Relaxed surfaces of SiCu4 (P213)

Miller indices refer to the conventional cell with roughly a = 6.2 Å. A slab's termination, or an adsorbate's site, needn't be the most stable one. Unless it was free, the lattice is the bulk crystal's, which may come from another functional.

A (110) slab (32 Cu and 8 Si atoms), relaxed in RPBE:
40
Lattice="6.3017 0 0 0 8.912 0 0 0 22.3652" pbc="T T F"
Cu 4.954 2.527 7.269
Cu 3.702 6.725 7.339
Si 4.357 0.107 7.435
Cu 3.005 4.276 7.355
Cu 2.621 1.716 7.717
Si 5.286 4.937 7.718
Cu 1.283 5.868 8.226
Cu 0.217 0.867 8.274
Cu 0.808 3.379 8.435
Cu 2.289 8.249 8.842
Cu 5.603 7.407 8.877
Cu 3.952 3.357 9.455
Cu 4.356 0.705 9.806
Cu 3.407 5.968 9.766
Si 1.938 1.719 9.981
Cu 5.826 5.039 10.065
Si 1.174 6.693 10.55
Cu 0.393 0.013 10.651
Cu 5.999 2.574 10.804
Cu 1.852 4.078 10.823
Cu 5.003 7.062 11.542
Cu 2.848 8.566 11.562
Cu 3.544 2.215 11.714
Si 4.325 4.447 11.815
Cu 2.675 6.101 12.3
Si 5.088 0.509 12.384
Cu 1.206 1.523 12.559
Cu 0.256 5.172 12.599
Cu 0.801 7.783 12.91
Cu 5.44 2.891 13.523
Cu 2.453 3.733 13.488
Cu 3.959 7.761 13.93
Cu 3.368 1.361 14.091
Cu 4.434 5.272 14.139
Cu 5.772 0.512 14.649
Si 2.135 6.203 14.647
Si 1.207 2.121 14.93
Cu 0.551 4.415 15.026
Cu 6.156 6.864 15.01
Cu 1.803 8.613 15.097

A (110) slab with Cl added as an adsorbate (1 Cl, 32 Cu and 8 Si atoms), relaxed in RPBE with the first 20 atoms held:
41
Lattice="6.3017 0 0 0 8.912 0 0 0 22.3652" pbc="T T F"
Cu 4.954 2.527 6.019
Cu 3.005 4.276 6.105
Cu 3.702 6.725 6.089
Si 4.357 0.107 6.185
Cu 2.621 1.716 6.467
Si 5.286 4.937 6.468
Cu 0.217 0.867 7.024
Cu 1.283 5.868 6.976
Cu 0.808 3.379 7.185
Cu 5.603 7.407 7.627
Cu 2.289 8.249 7.592
Cu 3.952 3.357 8.205
Cu 3.407 5.968 8.516
Cu 4.356 0.705 8.556
Si 1.938 1.719 8.731
Cu 5.826 5.039 8.815
Si 1.174 6.693 9.3
Cu 0.393 0.013 9.401
Cu 5.999 2.574 9.554
Cu 1.852 4.078 9.573
Cu 5.014 7.076 10.259
Cu 2.825 8.562 10.295
Cu 3.533 2.242 10.467
Si 4.361 4.455 10.612
Cu 2.713 6.108 11.022
Si 5.081 0.528 11.103
Cu 1.222 1.491 11.301
Cu 0.274 5.189 11.398
Cu 0.76 7.749 11.7
Cu 5.501 2.892 12.227
Cu 2.391 3.757 12.251
Cu 3.957 7.787 12.611
Cu 3.395 1.387 12.834
Cu 4.408 5.245 12.926
Si 2.096 6.245 13.306
Cu 5.789 0.527 13.362
Si 1.247 2.095 13.666
Cu 1.826 8.628 13.837
Cu 0.603 4.377 13.911
Cu 6.16 6.939 13.907
Cl 5.246 5.326 15.334

A (110) slab with Cl added as an adsorbate (1 Cl, 32 Cu and 8 Si atoms), relaxed in RPBE with the first 20 atoms held:
41
Lattice="6.3017 0 0 0 8.912 0 0 0 22.3652" pbc="T T F"
Cu 4.954 2.527 6.019
Cu 3.005 4.276 6.105
Cu 3.702 6.725 6.089
Si 4.357 0.107 6.185
Cu 2.621 1.716 6.467
Si 5.286 4.937 6.468
Cu 0.217 0.867 7.024
Cu 1.283 5.868 6.976
Cu 0.808 3.379 7.185
Cu 5.603 7.407 7.627
Cu 2.289 8.249 7.592
Cu 3.952 3.357 8.205
Cu 3.407 5.968 8.516
Cu 4.356 0.705 8.556
Si 1.938 1.719 8.731
Cu 5.826 5.039 8.815
Si 1.174 6.693 9.3
Cu 0.393 0.013 9.401
Cu 5.999 2.574 9.554
Cu 1.852 4.078 9.573
Cu 5.009 7.096 10.276
Cu 2.827 8.57 10.298
Cu 3.562 2.197 10.456
Si 4.327 4.445 10.554
Cu 2.68 6.106 11.025
Si 5.13 0.528 11.225
Cu 1.206 1.525 11.308
Cu 0.255 5.187 11.327
Cu 0.757 7.764 11.726
Cu 2.479 3.769 12.216
Cu 5.437 2.905 12.286
Cu 3.933 7.791 12.615
Cu 3.345 1.402 12.819
Cu 4.466 5.331 12.857
Si 2.132 6.239 13.359
Cu 5.686 0.583 13.589
Si 1.215 2.2 13.639
Cu 0.553 4.467 13.739
Cu 1.821 8.678 13.84
Cu 6.195 6.888 14.02
Cl 5.569 8.363 15.665

A (110) slab with OH added as an adsorbate (32 Cu, 1 H, 1 O and 8 Si atoms), relaxed in RPBE with the first 20 atoms held:
42
Lattice="6.3017 0 0 0 8.912 0 0 0 22.3652" pbc="T T F"
Cu 4.954 2.527 6.019
Cu 3.005 4.276 6.105
Cu 3.702 6.725 6.089
Si 4.357 0.107 6.185
Cu 2.621 1.716 6.467
Si 5.286 4.937 6.468
Cu 0.217 0.867 7.024
Cu 1.283 5.868 6.976
Cu 0.808 3.379 7.185
Cu 5.603 7.407 7.627
Cu 2.289 8.249 7.592
Cu 3.952 3.357 8.205
Cu 3.407 5.968 8.516
Cu 4.356 0.705 8.556
Si 1.938 1.719 8.731
Cu 5.826 5.039 8.815
Si 1.174 6.693 9.3
Cu 0.393 0.013 9.401
Cu 5.999 2.574 9.554
Cu 1.852 4.078 9.573
Cu 4.996 7.068 10.278
Cu 2.843 8.586 10.325
Cu 3.543 2.216 10.472
Si 4.31 4.44 10.56
Cu 2.675 6.099 11.037
Si 5.092 0.514 11.128
Cu 1.217 1.536 11.322
Cu 0.237 5.162 11.346
Cu 0.794 7.77 11.634
Cu 5.462 2.887 12.309
Cu 2.399 3.716 12.263
Cu 3.967 7.774 12.658
Cu 3.378 1.383 12.875
Cu 4.407 5.268 12.895
Cu 5.793 0.532 13.396
Si 2.14 6.185 13.377
Cu 6.141 6.905 13.746
Si 1.244 2.06 13.832
Cu 0.477 4.492 13.763
Cu 1.823 8.579 13.813
O 1.203 2.822 15.388
H 2.076 3.131 15.69

A (110) slab with OH added as an adsorbate (32 Cu, 1 H, 1 O and 8 Si atoms), relaxed in RPBE with the first 20 atoms held:
42
Lattice="6.3017 0 0 0 8.912 0 0 0 22.3652" pbc="T T F"
Cu 4.954 2.527 6.019
Cu 3.005 4.276 6.105
Cu 3.702 6.725 6.089
Si 4.357 0.107 6.185
Cu 2.621 1.716 6.467
Si 5.286 4.937 6.468
Cu 0.217 0.867 7.024
Cu 1.283 5.868 6.976
Cu 0.808 3.379 7.185
Cu 5.603 7.407 7.627
Cu 2.289 8.249 7.592
Cu 3.952 3.357 8.205
Cu 3.407 5.968 8.516
Cu 4.356 0.705 8.556
Si 1.938 1.719 8.731
Cu 5.826 5.039 8.815
Si 1.174 6.693 9.3
Cu 0.393 0.013 9.401
Cu 5.999 2.574 9.554
Cu 1.852 4.078 9.573
Cu 4.964 7.061 10.298
Cu 2.835 8.552 10.335
Cu 3.557 2.208 10.446
Si 4.278 4.471 10.537
Si 5.085 0.514 11.142
Cu 2.638 6.113 11.151
Cu 1.226 1.536 11.297
Cu 0.243 5.159 11.275
Cu 0.743 7.811 11.615
Cu 2.542 3.724 12.24
Cu 5.464 2.907 12.253
Cu 3.987 7.748 12.718
Cu 3.404 1.359 12.829
Cu 4.515 5.309 12.827
Cu 5.813 0.523 13.397
Si 1.232 2.156 13.655
Cu 0.659 4.475 13.661
Cu 0.014 6.858 13.738
Cu 1.84 8.623 13.804
Si 2.408 6.219 13.982
O 3.03 5.978 15.546
H 2.526 5.349 16.089
